Relaxed surfaces of AlGeSe (P-3m1)

Miller indices refer to the conventional cell with roughly a = 3.8 Å, c = 11.3 Å. A slab's termination, or an adsorbate's site, needn't be the most stable one. Unless it was free, the lattice is the bulk crystal's, which may come from another functional.

A (0001) slab (2 Al, 2 Ge and 2 Se atoms), relaxed in r2SCAN+rVV10:
6
Lattice="3.8411 0 0 -1.9206 3.3265 0 0 0 21.9112" pbc="T T F"
Se 0 2.218 6.96
Al 1.921 1.109 8.046
Ge 1.921 1.109 10.498
Ge 0 2.218 11.414
Al 0 2.218 13.865
Se 1.921 1.109 14.951
